Relaxed structures: Pbcn W2C(010) on P63/mmc Ti2AlC(0001)

2 cells of W2C(010) on 6 of Ti2AlC(0001), with [001] along [1-100]; the film is strained by +1.8% and −2.7% in the plane and +0.7% along its normal. The learned potential PET-MAD placed the film on the substrate, for up to three pairs of terminations. DFT then relaxed up to 6 Å on each side of the interface, with the rest of the substrate held and the rest of the film rigid, and the same atoms of each slab alone.

The interface (12 Al, 28 C, 24 Ti and 32 W atoms), relaxed in r2SCAN+rVV10:
96
Lattice="0 5.2862 0 -9.156 0 0 0 0 38.4" pbc="T T F"
Al -9.15 1.76 7.065
Al -6.098 1.76 7.065
Al -3.046 1.76 7.065
Al -7.624 4.403 7.065
Al -4.572 4.403 7.065
Al -1.52 4.403 7.065
Ti -7.629 0.881 9.298
Ti -4.577 0.881 9.298
Ti -1.525 0.881 9.298
Ti -9.155 3.524 9.298
Ti -6.103 3.524 9.298
Ti -3.051 3.524 9.298
C -7.629 2.642 10.461
C -4.577 2.642 10.461
C -1.525 2.642 10.461
C -9.155 5.285 10.461
C -6.103 5.285 10.461
C -3.051 5.285 10.461
Ti -9.155 1.762 11.607
Ti -6.103 1.762 11.607
Ti -3.051 1.762 11.607
Ti -7.629 4.405 11.607
Ti -4.577 4.405 11.607
Ti -1.525 4.405 11.607
Al -7.63 0.881 13.856
Al -4.578 0.881 13.856
Al -1.526 0.881 13.856
Al -6.104 3.524 13.856
Al -3.052 3.524 13.856
Al 0 3.524 13.856
Ti -3.038 1.738 16.126
Ti -9.128 1.783 16.122
Ti -6.083 1.763 16.117
Ti -7.611 4.403 16.115
Ti -4.558 4.362 16.122
Ti -1.51 4.376 16.123
C -9.123 0.008 17.247
C -3.039 5.232 17.23
C -6.096 5.264 17.239
C -4.561 2.603 17.279
C -1.51 2.627 17.269
C -7.605 2.692 17.307
Ti -4.585 0.783 18.404
Ti -7.586 0.932 18.395
Ti -1.5 0.851 18.372
Ti -3.05 3.434 18.511
Ti -6.05 3.519 18.476
Ti -9.145 3.574 18.478
C -4.165 3.733 20.37
C -8.588 3.499 20.544
W -2.845 0.061 20.722
W -5.268 1.965 20.747
W -0.682 1.884 20.776
W -7.393 5.158 20.777
W -2.868 2.748 22.033
C -8.6 0.889 22.074
C -4.064 0.993 22.078
W -7.43 2.637 22.1
W -5.204 4.49 22.081
W -0.675 4.466 22.058
C -6.327 3.58 23.637
C -1.767 3.579 23.621
W -7.535 0.029 23.708
W -2.96 0.057 23.686
W -5.133 1.831 23.699
W -0.557 1.826 23.686
C -1.753 0.935 25.145
W -7.52 2.695 25.145
W -2.933 2.702 25.14
W -5.14 4.46 25.14
W -0.577 4.458 25.137
C -6.331 0.935 25.154
W -7.439 0.05 26.717
W -2.861 0.05 26.717
W -5.224 1.825 26.716
W -0.646 1.825 26.716
C -8.621 3.581 26.71
C -4.043 3.581 26.71
C -8.62 0.936 28.208
C -4.042 0.936 28.208
W -7.441 2.709 28.195
W -2.863 2.709 28.195
W -5.225 4.451 28.194
W -0.647 4.451 28.194
W -7.569 0.025 29.81
W -2.992 0.025 29.81
W -5.099 1.845 29.805
W -0.521 1.845 29.805
C -6.334 3.578 29.787
C -1.756 3.578 29.787
W -7.542 2.536 31.047
W -2.963 2.536 31.047
W -5.13 4.622 31.049
W -0.552 4.622 31.049
C -6.329 0.94 31.385
C -1.751 0.94 31.385

The strained slab of Pbcn W2C(010) alone (16 C and 32 W atoms), relaxed in r2SCAN+rVV10:
48
Lattice="0 5.2862 0 -9.156 0 0 0 0 24" pbc="T T F"
C -8.571 3.54 6.561
C -3.993 3.54 6.562
W -5.214 1.939 6.89
W -0.636 1.939 6.89
W -7.349 5.14 6.89
W -2.771 5.14 6.891
C -8.57 0.896 8.113
C -3.993 0.896 8.113
W -7.346 2.641 8.118
W -2.769 2.641 8.118
W -5.216 4.438 8.118
W -0.638 4.438 8.118
W -7.488 0.037 9.739
W -2.909 0.037 9.739
W -5.075 1.756 9.739
W -0.497 1.756 9.739
C -6.282 3.54 9.701
C -1.704 3.54 9.701
C -6.281 0.897 11.212
C -1.703 0.897 11.212
W -7.456 2.665 11.222
W -2.878 2.665 11.222
W -5.106 4.415 11.222
W -0.528 4.415 11.222
W -7.388 0.01 12.783
W -2.81 0.01 12.783
W -5.174 1.784 12.781
W -0.596 1.784 12.781
C -8.57 3.541 12.776
C -3.992 3.541 12.776
C -8.569 0.895 14.273
C -3.991 0.895 14.273
W -7.391 2.669 14.26
W -2.813 2.669 14.26
W -5.175 4.41 14.26
W -0.597 4.41 14.26
W -5.048 1.804 15.871
W -0.47 1.804 15.871
C -6.283 3.537 15.853
C -1.705 3.537 15.853
W -7.519 5.271 15.875
W -2.941 5.271 15.875
W -7.491 2.496 17.113
W -2.913 2.496 17.113
W -5.08 4.581 17.115
W -0.502 4.581 17.115
C -6.278 0.899 17.451
C -1.7 0.899 17.451

The interface (12 Al, 28 C, 24 Ti and 32 W atoms), relaxed in r2SCAN+rVV10:
96
Lattice="0 5.2862 0 -9.156 0 0 0 0 38.4" pbc="T T F"
Al -9.15 1.76 7.079
Al -6.098 1.76 7.079
Al -3.046 1.76 7.079
Al -7.624 4.403 7.079
Al -4.572 4.403 7.079
Al -1.52 4.403 7.079
Ti -7.629 0.881 9.312
Ti -4.577 0.881 9.312
Ti -1.525 0.881 9.312
Ti -9.155 3.524 9.312
Ti -6.103 3.524 9.312
Ti -3.051 3.524 9.312
C -7.629 2.642 10.475
C -4.577 2.642 10.475
C -1.525 2.642 10.475
C -9.155 5.285 10.475
C -6.103 5.285 10.475
C -3.051 5.285 10.475
Ti -9.155 1.762 11.621
Ti -6.103 1.762 11.621
Ti -3.051 1.762 11.621
Ti -7.629 4.405 11.621
Ti -4.577 4.405 11.621
Ti -1.525 4.405 11.621
Al -7.63 0.881 13.87
Al -4.578 0.881 13.87
Al -1.526 0.881 13.87
Al -6.104 3.524 13.87
Al -3.052 3.524 13.87
Al 0 3.524 13.87
Ti -6.116 1.772 16.1
Ti -2.993 1.793 16.091
Ti -4.578 4.455 16.064
Ti -9.115 1.749 16.237
Ti -7.636 4.423 16.199
Ti -1.457 4.44 16.16
C -3.03 0.06 17.209
C -4.547 2.684 17.174
C -6.079 0.033 17.256
C -7.598 2.633 17.33
C -1.502 2.673 17.287
C -9.119 0.002 17.412
Ti -4.554 0.965 18.35
Ti -3.104 3.629 18.311
Ti -6.014 3.51 18.36
Ti -1.567 0.918 18.528
Ti -9.139 3.495 18.57
Ti -7.442 0.876 18.653
C -5.862 1.657 20.178
C -1.027 1.763 20.427
W -2.14 3.465 20.709
W -4.841 5.097 20.68
W -6.885 3.446 20.772
W -0.134 5.242 20.775
W -4.599 2.477 21.895
W -6.915 0.835 22.018
W -2.344 0.801 22.061
C -3.488 4.307 22.083
W -0.086 2.58 22.158
C -8.08 4.351 22.203
C -8.036 1.689 23.625
C -3.525 1.684 23.57
W -6.889 3.425 23.636
W -2.348 3.407 23.635
W -4.645 5.222 23.601
W -0.083 5.261 23.666
W -2.371 0.802 25.141
W -4.614 2.576 25.143
W -6.933 0.781 25.16
W -0.031 2.597 25.171
C -5.761 4.33 25.178
C -1.218 4.332 25.181
C -5.778 1.687 26.656
C -1.2 1.687 26.656
W -6.956 3.435 26.676
W -2.378 3.435 26.676
W -4.603 5.225 26.677
W -0.025 5.225 26.677
W -6.896 0.796 28.207
W -2.318 0.796 28.207
W -4.662 2.58 28.206
W -0.084 2.58 28.206
C -8.068 4.332 28.21
C -3.49 4.332 28.21
C -8.069 1.686 29.742
C -3.491 1.686 29.742
W -6.909 3.426 29.731
W -2.331 3.426 29.731
W -4.649 5.23 29.733
W -0.071 5.23 29.733
W -6.744 0.77 31.109
W -2.166 0.77 31.109
W -4.818 2.598 31.107
W -0.24 2.598 31.107
C -5.779 4.329 31.379
C -1.201 4.329 31.379

The strained slab of Pbcn W2C(010) alone (16 C and 32 W atoms), relaxed in r2SCAN+rVV10:
48
Lattice="0 5.2862 0 -9.156 0 0 0 0 24" pbc="T T F"
C -5.685 1.774 6.505
C -1.107 1.774 6.505
W -4.759 0.017 6.769
W -0.181 0.017 6.769
W -6.609 3.533 6.77
W -2.031 3.533 6.77
C -7.973 4.418 8.121
C -3.395 4.418 8.121
W -6.77 0.845 8.226
W -2.192 0.845 8.226
W -4.598 2.705 8.225
W -0.02 2.705 8.225
W -9.15 0.035 9.687
W -4.572 0.035 9.687
C -7.973 1.775 9.689
C -3.395 1.775 9.689
W -6.796 3.515 9.687
W -2.218 3.515 9.687
W -6.854 0.881 11.243
W -2.276 0.881 11.243
W -9.091 2.67 11.243
W -4.513 2.67 11.243
C -5.684 4.418 11.257
C -1.106 4.418 11.257
C -5.684 1.776 12.739
C -1.106 1.776 12.739
W -9.086 0.027 12.759
W -4.508 0.027 12.759
W -6.861 3.523 12.758
W -2.283 3.523 12.758
W -6.801 0.884 14.289
W -2.223 0.884 14.289
W -9.145 2.668 14.288
W -4.567 2.668 14.288
C -7.973 4.42 14.292
C -3.395 4.42 14.292
W -9.132 0.032 15.816
W -4.554 0.032 15.816
C -7.974 1.774 15.825
C -3.396 1.774 15.825
W -6.814 3.514 15.813
W -2.236 3.514 15.813
W -6.649 0.859 17.191
W -2.071 0.859 17.191
W -4.724 2.687 17.19
W -0.146 2.687 17.19
C -5.685 4.417 17.461
C -1.107 4.417 17.461

The interface (12 Al, 28 C, 24 Ti and 32 W atoms), relaxed in r2SCAN+rVV10:
96
Lattice="0 5.2862 0 -9.156 0 0 0 0 38.4" pbc="T T F"
Ti -6.103 1.76 7.161
Ti -3.051 1.76 7.161
Ti 0.001 1.76 7.161
Ti -7.629 4.403 7.161
Ti -4.577 4.403 7.161
Ti -1.525 4.403 7.161
C -7.628 2.64 8.312
C -4.576 2.64 8.312
C -1.524 2.64 8.312
C -9.154 5.283 8.312
C -6.102 5.283 8.312
C -3.05 5.283 8.312
Ti -7.627 0.878 9.46
Ti -4.575 0.878 9.46
Ti -1.523 0.878 9.46
Ti -9.153 3.522 9.46
Ti -6.101 3.522 9.46
Ti -3.049 3.522 9.46
Al -6.104 1.762 11.718
Al -3.052 1.762 11.718
Al 0 1.762 11.718
Al -7.63 4.405 11.718
Al -4.578 4.405 11.718
Al -1.526 4.405 11.718
Ti -7.639 0.884 14.002
Ti -4.587 0.869 13.968
Ti -1.513 0.87 13.993
Ti -6.119 3.511 13.984
Ti -3.044 3.505 13.974
Ti 0 3.519 14.007
C -6.117 0.001 15.122
C -4.587 2.623 15.1
C -1.513 2.631 15.146
C -3.051 5.263 15.102
C -7.628 2.644 15.156
C -0.009 5.282 15.159
Ti -3.059 1.736 16.231
Ti -4.59 4.391 16.223
Ti -9.139 1.76 16.323
Ti -6.087 1.751 16.309
Ti -7.632 4.42 16.288
Ti -1.552 4.388 16.303
Al -6.122 3.62 18.449
Al -4.36 0.642 18.517
Al -1.606 0.933 18.499
Al -3.375 3.179 18.461
Al -9.118 3.692 18.525
Al -7.582 1.139 18.82
C -6.282 0.645 20.415
C -1.715 0.749 20.503
W -5.095 2.292 20.621
W -0.478 2.338 20.714
W -7.495 4.314 20.668
W -2.944 4.436 20.7
W -7.478 1.578 22.042
C -6.282 3.325 21.978
C -1.728 3.366 21.983
W -2.898 1.635 22.094
W -5.115 5.088 22.06
W -0.546 5.095 22.081
C -8.581 0.707 23.605
C -4.011 0.704 23.61
W -5.187 2.47 23.607
W -0.621 2.466 23.637
W -7.396 4.223 23.619
W -2.824 4.235 23.625
W -7.397 1.591 25.093
W -2.827 1.594 25.107
C -8.581 3.347 25.101
C -4.012 3.347 25.102
W -5.197 5.102 25.096
W -0.609 5.104 25.104
C -6.296 0.705 26.665
C -1.718 0.705 26.665
W -5.114 2.46 26.671
W -0.536 2.46 26.671
W -7.478 4.235 26.67
W -2.9 4.235 26.67
W -7.478 1.575 28.148
W -2.9 1.575 28.148
W -5.117 5.119 28.149
W -0.539 5.119 28.149
C -6.295 3.346 28.162
C -1.717 3.346 28.162
C -8.587 0.702 29.741
C -4.009 0.702 29.741
W -5.245 2.435 29.764
W -0.667 2.435 29.764
W -7.352 4.255 29.76
W -2.774 4.255 29.76
W -7.383 1.745 31.004
W -2.805 1.745 31.004
W -5.217 4.946 31.002
W -0.639 4.946 31.002
C -8.582 3.35 31.339
C -4.004 3.35 31.339
